Relaxed structures: P-4m2 InGaAs2(112) [zincblende (110)] on Ia-3 Tm2O3(110)

3 cells of InGaAs2(112) on 2 of Tm2O3(110), with [20-1] along [001]; the film is strained by +2.5% and +1.7% in the plane and −1.2% along its normal. The learned potential PET-MAD placed the film on the substrate, for up to three pairs of terminations. DFT then relaxed up to 6 Å on each side of the interface, with the rest of the substrate held and the rest of the film rigid, and the same atoms of each slab alone.

The strained slab of P-4m2 InGaAs2(112) [zincblende (110)] alone (66 As, 33 Ga and 33 In atoms), relaxed in r2SCAN+rVV10:
132
Lattice="5.9827 8.4608 0 -11.9654 8.4608 0 0 0 34.56" pbc="T T F"
As -11.608 8.566 6.734
As -5.625 8.569 6.734
As 0.36 8.569 6.735
As 0.128 4.079 6.884
As -5.857 12.54 6.881
As 0.126 12.542 6.881
In -4.539 6.285 7.444
In 1.444 6.284 7.444
In -4.54 14.744 7.444
Ga 1.463 2.13 7.546
Ga -4.52 10.594 7.546
Ga 1.463 10.595 7.546
In -7.091 8.426 8.942
In -1.108 8.427 8.942
In 4.874 8.425 8.942
As -2.569 2.178 9.009
Ga -1.099 4.209 9.03
As -8.552 10.638 9.009
As -2.569 10.639 9.009
Ga -7.082 12.668 9.03
Ga -1.098 12.67 9.029
As -8.56 6.224 9.154
As -2.576 6.224 9.155
As 3.406 6.223 9.155
As -5.584 4.267 11.038
As 0.399 4.266 11.038
As -5.584 12.728 11.038
Ga -4.108 6.307 11.14
Ga 1.875 6.307 11.14
In -10.121 10.503 11.139
In -4.139 10.504 11.138
In 1.844 10.504 11.139
Ga -4.108 14.767 11.14
As -11.61 8.313 11.165
As -5.627 8.314 11.166
As 0.356 8.314 11.166
As -8.57 6.358 13.095
As -2.587 6.358 13.095
As 3.396 6.358 13.095
In -1.126 4.154 13.17
Ga -7.094 8.391 13.177
Ga -1.112 8.391 13.177
Ga 4.871 8.391 13.177
In -7.109 12.615 13.17
In -1.126 12.615 13.17
As -2.599 1.956 13.253
As -8.581 10.417 13.253
As -2.598 10.417 13.253
As -11.561 8.441 15.149
As -5.578 8.441 15.149
As 0.404 8.441 15.149
In -4.117 6.237 15.224
In 1.865 6.237 15.224
Ga -10.086 10.474 15.231
Ga -4.103 10.474 15.231
Ga 1.88 10.474 15.231
In -4.117 14.698 15.224
As -5.59 4.039 15.307
As 0.393 4.039 15.307
As -5.59 12.5 15.307
As -2.587 2.063 17.203
As -8.57 10.523 17.203
As -2.587 10.523 17.203
Ga -1.112 4.096 17.285
In -7.109 8.32 17.278
In -1.126 8.32 17.278
In 4.857 8.32 17.278
Ga -7.094 12.556 17.285
Ga -1.112 12.556 17.285
As -8.581 6.122 17.361
As -2.599 6.122 17.361
As 3.384 6.122 17.361
As -5.578 4.145 19.257
As 0.404 4.145 19.257
Ga -4.103 6.178 19.339
Ga 1.88 6.178 19.339
In -10.1 10.403 19.332
In -4.117 10.403 19.332
In 1.865 10.403 19.332
As -5.578 12.606 19.257
Ga -4.103 14.639 19.339
As -11.573 8.204 19.415
As -5.59 8.204 19.415
As 0.393 8.204 19.415
As -8.57 6.228 21.311
As -2.587 6.228 21.311
As 3.396 6.228 21.311
In -1.126 4.024 21.386
Ga -7.094 8.261 21.393
Ga -1.112 8.261 21.393
Ga 4.871 8.261 21.393
In -7.109 12.485 21.386
In -1.126 12.485 21.386
As -8.581 10.287 21.469
As -2.598 10.287 21.469
As 3.384 10.287 21.469
In -4.136 6.138 23.415
In 1.847 6.138 23.415
As -11.608 8.328 23.395
As -5.625 8.328 23.395
As 0.358 8.328 23.395
Ga -10.097 10.344 23.43
Ga -4.114 10.344 23.43
Ga 1.868 10.344 23.43
In -4.136 14.599 23.415
As 0.388 3.923 23.526
As -5.595 12.384 23.526
As 0.388 12.384 23.526
As -2.575 1.954 25.41
As -8.557 10.415 25.41
As -2.575 10.415 25.41
Ga -1.105 3.982 25.544
Ga -7.088 12.443 25.544
Ga -1.105 12.443 25.544
As -2.578 6.006 25.553
As 3.405 6.006 25.553
In -7.091 8.208 25.615
In -1.109 8.208 25.615
In 4.874 8.208 25.615
As -2.578 14.467 25.553
Ga -4.511 6.05 27.042
Ga 1.472 6.05 27.042
Ga -4.511 14.51 27.042
In -10.513 10.35 27.119
In -4.53 10.35 27.119
In 1.452 10.35 27.119
As 0.133 4.097 27.689
As -5.85 12.558 27.689
As 0.133 12.558 27.689
As -5.637 8.069 27.834
As 0.346 8.069 27.834
As -5.637 16.53 27.834

The interface (66 As, 33 Ga, 33 In, 120 O and 80 Tm atoms), relaxed in r2SCAN+rVV10:
332
Lattice="5.9827 8.4608 0 -11.9654 8.4608 0 0 0 53.76" pbc="T T F"
O -5.137 5.029 6.817
Tm 1.668 5.014 6.79
O -3.689 7.803 6.76
O 5.285 7.803 6.76
O -6.941 9.199 6.788
O 2.033 9.199 6.788
O -8.128 13.489 6.817
Tm -1.323 13.475 6.79
O -0.47 5.386 6.966
Tm -1.702 7.145 7.04
Tm -7.704 11.302 6.996
Tm 1.27 11.302 6.996
O -3.462 13.846 6.966
Tm -4.693 15.605 7.04
O 1.955 2.964 7.101
O -1.036 11.425 7.101
O -2.62 3.212 7.176
Tm -4.797 9.613 7.213
Tm 4.177 9.613 7.213
O -5.611 11.673 7.176
Tm -4.68 6.427 8.421
Tm 4.294 6.427 8.421
O -9.728 8.384 8.471
O -0.754 8.384 8.471
O -7.016 6.209 8.569
O 1.958 6.209 8.569
O -0.494 2.21 8.737
Tm -1.48 4.199 8.704
O -3.485 10.671 8.737
Tm -4.471 12.66 8.704
O -2.508 6.216 8.835
Tm -7.505 8.436 8.774
Tm 1.469 8.436 8.774
O -5.5 14.677 8.835
O -5.294 8.523 9.095
O 3.68 8.523 9.095
Tm -10.314 10.462 9.071
Tm -1.34 10.462 9.071
O -8.007 10.636 9.065
O 0.967 10.636 9.065
O -2.515 3.179 10.537
O -4.966 5.509 10.512
Tm -1.324 7.247 10.479
O -5.506 11.639 10.537
O -7.957 13.97 10.512
Tm -4.316 15.708 10.479
O -0.474 5.143 10.613
O -3.466 13.604 10.613
Tm -1.331 1.317 10.695
Tm -7.275 5.575 10.72
Tm 1.699 5.575 10.72
Tm -4.322 9.778 10.695
O 2.008 3.395 10.804
O -0.984 11.856 10.804
Tm -4.669 3.314 10.944
O -8.143 7.704 10.856
O 0.832 7.704 10.856
O -11.14 9.246 10.879
O -2.165 9.246 10.879
Tm -7.66 11.775 10.944
O -5.141 8.456 12.29
O 3.833 8.456 12.29
Tm -1.693 4.37 12.369
O -2.279 6.58 12.375
Tm -4.685 12.831 12.369
O -5.271 15.041 12.375
O -8.262 10.254 12.526
O 0.712 10.254 12.526
Tm 1.496 2.115 12.611
Tm -4.487 6.346 12.611
Tm 4.487 6.346 12.611
Tm -1.496 10.576 12.611
O -0.712 2.437 12.696
O -3.703 10.898 12.696
O -6.694 6.111 12.847
O 2.28 6.111 12.847
O -3.833 4.235 12.932
Tm -7.28 8.321 12.853
Tm 1.694 8.321 12.853
O -6.825 12.696 12.932
Tm -1.298 0.918 14.2
Tm -4.289 9.379 14.2
O 2.149 3.448 14.278
O -0.842 5.007 14.286
O -0.842 11.909 14.278
O -3.833 13.468 14.286
Tm -1.694 7.123 14.443
O -10.985 9.292 14.363
O -2.01 9.292 14.363
Tm -7.676 11.354 14.443
Tm 1.298 11.354 14.443
Tm -4.685 15.584 14.443
O -8.518 7.547 14.523
O 0.457 7.547 14.523
O -3.972 7.221 14.599
O 5.002 7.221 14.599
O -6.439 9.521 14.607
O 2.535 9.521 14.607
Tm -7.676 5.428 14.685
Tm 1.298 5.428 14.685
O -0.981 2.071 16.038
Tm 1.298 2.255 16.032
O -3.703 4.143 15.953
O -3.972 10.532 16.038
Tm -1.694 10.716 16.032
O -6.694 12.604 15.953
O -6.439 6.487 16.19
O 2.535 6.487 16.19
Tm -1.496 4.23 16.274
Tm -7.478 8.461 16.274
Tm 1.496 8.461 16.274
Tm -4.487 12.691 16.274
O -8.518 10.435 16.36
O 0.457 10.435 16.36
Tm -4.289 6.206 16.517
O -2.01 6.39 16.511
Tm -7.28 14.667 16.517
O -5.002 14.851 16.511
O 0.712 4.318 16.596
O -2.279 12.779 16.596
Tm -4.289 3.033 17.864
O -8.518 7.4 17.942
O 0.457 7.4 17.942
O -10.985 9.701 17.95
O -2.01 9.701 17.95
Tm -7.28 11.494 17.864
O -6.439 9.374 18.026
O 2.535 9.374 18.026
Tm -1.298 1.337 18.106
Tm -7.28 5.568 18.106
Tm 1.694 5.568 18.106
Tm -4.289 9.798 18.106
O -3.972 7.63 18.186
O 5.002 7.63 18.186
O -2.149 3.453 18.263
O -5.141 5.012 18.271
Tm -10.668 7.543 18.349
Tm -1.693 7.543 18.349
O -5.141 11.914 18.263
O -8.132 13.473 18.271
O -2.156 12.637 19.593
O 0.829 4.279 19.671
Tm -7.668 8.616 19.717
Tm 1.292 8.605 19.665
O -8.217 10.813 19.737
O 0.682 10.82 19.702
O -5.285 14.453 19.825
O -2.286 6.053 19.879
Tm 4.479 6.337 19.931
Tm -4.495 6.352 19.917
Tm -10.454 10.585 19.93
O -6.68 6.669 19.974
Tm -1.5 10.556 19.965
O -0.707 1.909 20.131
O 2.257 6.675 20.056
Tm -1.293 4.091 20.169
O -0.858 8.435 20.212
O -9.81 8.476 20.177
Tm -4.29 12.529 20.167
O -3.711 10.279 20.265
Tm -7.276 5.16 21.488
O 2.115 9.278 21.544
O -5.009 5.045 21.617
Tm 1.705 5.167 21.608
O 5.119 7.68 21.558
O -6.739 9.254 21.678
O -8.024 13.563 21.703
Tm -4.696 15.582 21.741
O -2.54 3.362 21.837
Tm -1.683 7.21 21.759
O -3.847 7.639 21.78
Tm 1.327 11.363 21.774
O -3.426 13.745 21.842
O 2.053 3.054 21.863
Tm -7.659 11.389 21.865
O -5.421 11.736 21.937
Tm 4.297 9.651 22.022
O -0.974 11.438 22.02
O -0.505 5.38 22.05
Tm -4.664 9.68 22.19
O -9.699 8.533 22.967
O -0.722 8.618 22.999
O -6.933 6.504 23.053
O -0.387 2.372 23.186
Tm -4.841 6.421 23.278
Tm 4.358 6.58 23.314
Tm 1.54 8.422 23.439
O -5.593 14.521 23.405
Tm -1.44 4.169 23.524
Tm -7.645 8.47 23.538
Tm -4.413 12.832 23.498
O 2.074 6.239 23.603
O 3.622 8.518 23.746
Tm -10.311 10.394 23.652
O -8.141 10.591 23.787
Tm -1.122 10.435 23.887
O 1.228 10.621 23.876
O -3.353 10.761 24.014
O -2.968 5.624 24.145
O -5.398 8.529 24.073
In -3.545 14.756 25.716
As -5.903 4.266 25.832
As 0.38 3.986 25.939
In 1.738 6.186 25.872
As -4.96 8.416 25.872
As -11.157 8.514 25.859
Ga -3.998 10.724 25.921
Ga 1.48 10.698 25.872
As 0.391 8.494 26.038
As -5.557 12.583 25.995
In -3.797 5.877 26.124
Ga -10.239 10.508 26.758
As -2.548 2.194 27.644
In 4.995 8.484 27.749
As -2.381 10.687 27.841
As 3.552 6.238 27.857
In -6.952 8.336 27.854
Ga -0.956 4.089 28.031
As -8.235 10.668 28.017
Ga -6.841 12.751 28.005
Ga -0.982 12.778 28.048
As -8.487 6.235 28.136
As -2.362 6.143 28.209
In -1.041 8.438 28.151
As 0.603 4.218 29.949
Ga 2.078 6.277 29.945
In 2.074 10.5 29.927
As -5.403 4.228 29.956
As -11.534 8.322 30.034
As -5.418 8.334 30.028
In -9.957 10.433 30.048
In -3.952 10.548 29.971
As -5.39 12.77 29.984
Ga -4.002 6.274 30.076
Ga -3.984 14.834 30.063
As 0.595 8.303 30.154
As -8.415 6.359 31.985
As -2.432 6.359 31.985
As 3.551 6.359 31.985
As -2.443 1.957 32.143
In -0.971 4.155 32.06
Ga -6.939 8.392 32.067
Ga -0.956 8.392 32.067
Ga 5.026 8.392 32.067
As -8.426 10.418 32.143
As -2.443 10.418 32.143
In -6.954 12.616 32.06
In -0.971 12.616 32.06
As -11.406 8.442 34.039
As -5.423 8.442 34.039
As 0.559 8.442 34.039
In -3.962 6.238 34.114
In 2.021 6.238 34.114
Ga -9.931 10.475 34.121
Ga -3.948 10.475 34.121
Ga 2.035 10.475 34.121
In -3.962 14.699 34.114
As -5.435 4.04 34.197
As 0.548 4.04 34.197
As -5.435 12.501 34.197
As -2.432 2.064 36.093
As -8.415 10.525 36.093
As -2.432 10.525 36.093
Ga -0.956 4.097 36.175
In -6.954 8.321 36.168
In -0.971 8.321 36.168
In 5.012 8.321 36.168
Ga -6.939 12.558 36.175
Ga -0.956 12.558 36.175
As -8.426 6.123 36.251
As -2.443 6.123 36.251
As 3.539 6.123 36.251
As -5.423 4.147 38.147
As 0.559 4.147 38.147
As -5.423 12.607 38.147
Ga -3.948 6.18 38.229
Ga 2.035 6.18 38.229
In -9.945 10.404 38.222
In -3.962 10.404 38.222
In 2.02 10.404 38.222
Ga -3.948 14.641 38.229
As -11.417 8.206 38.305
As -5.435 8.206 38.305
As 0.548 8.206 38.305
As -8.415 6.229 40.201
As -2.432 6.229 40.201
As 3.551 6.229 40.201
In -0.971 4.026 40.276
Ga -6.939 8.263 40.283
Ga -0.956 8.263 40.283
Ga 5.026 8.263 40.283
In -6.954 12.487 40.276
In -0.971 12.487 40.276
As -2.443 1.828 40.359
As -8.426 10.288 40.359
As -2.443 10.288 40.359
In -3.981 6.139 42.305
In 2.002 6.139 42.305
As -11.453 8.329 42.285
As -5.47 8.329 42.285
As 0.513 8.329 42.285
Ga -9.942 10.345 42.32
Ga -3.959 10.345 42.32
Ga 2.024 10.345 42.32
In -3.981 14.6 42.305
As -5.44 3.924 42.416
As 0.543 3.924 42.416
As -5.44 12.385 42.416
As -2.42 1.955 44.3
As -8.402 10.416 44.3
As -2.42 10.416 44.3
Ga -0.95 3.983 44.433
As -8.406 6.007 44.443
As -2.423 6.007 44.443
As 3.56 6.007 44.443
Ga -6.933 12.444 44.433
Ga -0.95 12.444 44.433
In -6.936 8.209 44.505
In -0.954 8.209 44.505
In 5.029 8.209 44.505
Ga -4.356 6.051 45.932
Ga 1.627 6.051 45.932
Ga -4.356 14.512 45.932
In -10.358 10.351 46.009
In -4.375 10.351 46.009
In 1.607 10.351 46.009
As -5.695 4.098 46.579
As 0.288 4.098 46.579
As -5.695 12.559 46.579
As -5.482 8.07 46.724
As 0.501 8.07 46.724
As -5.482 16.531 46.724
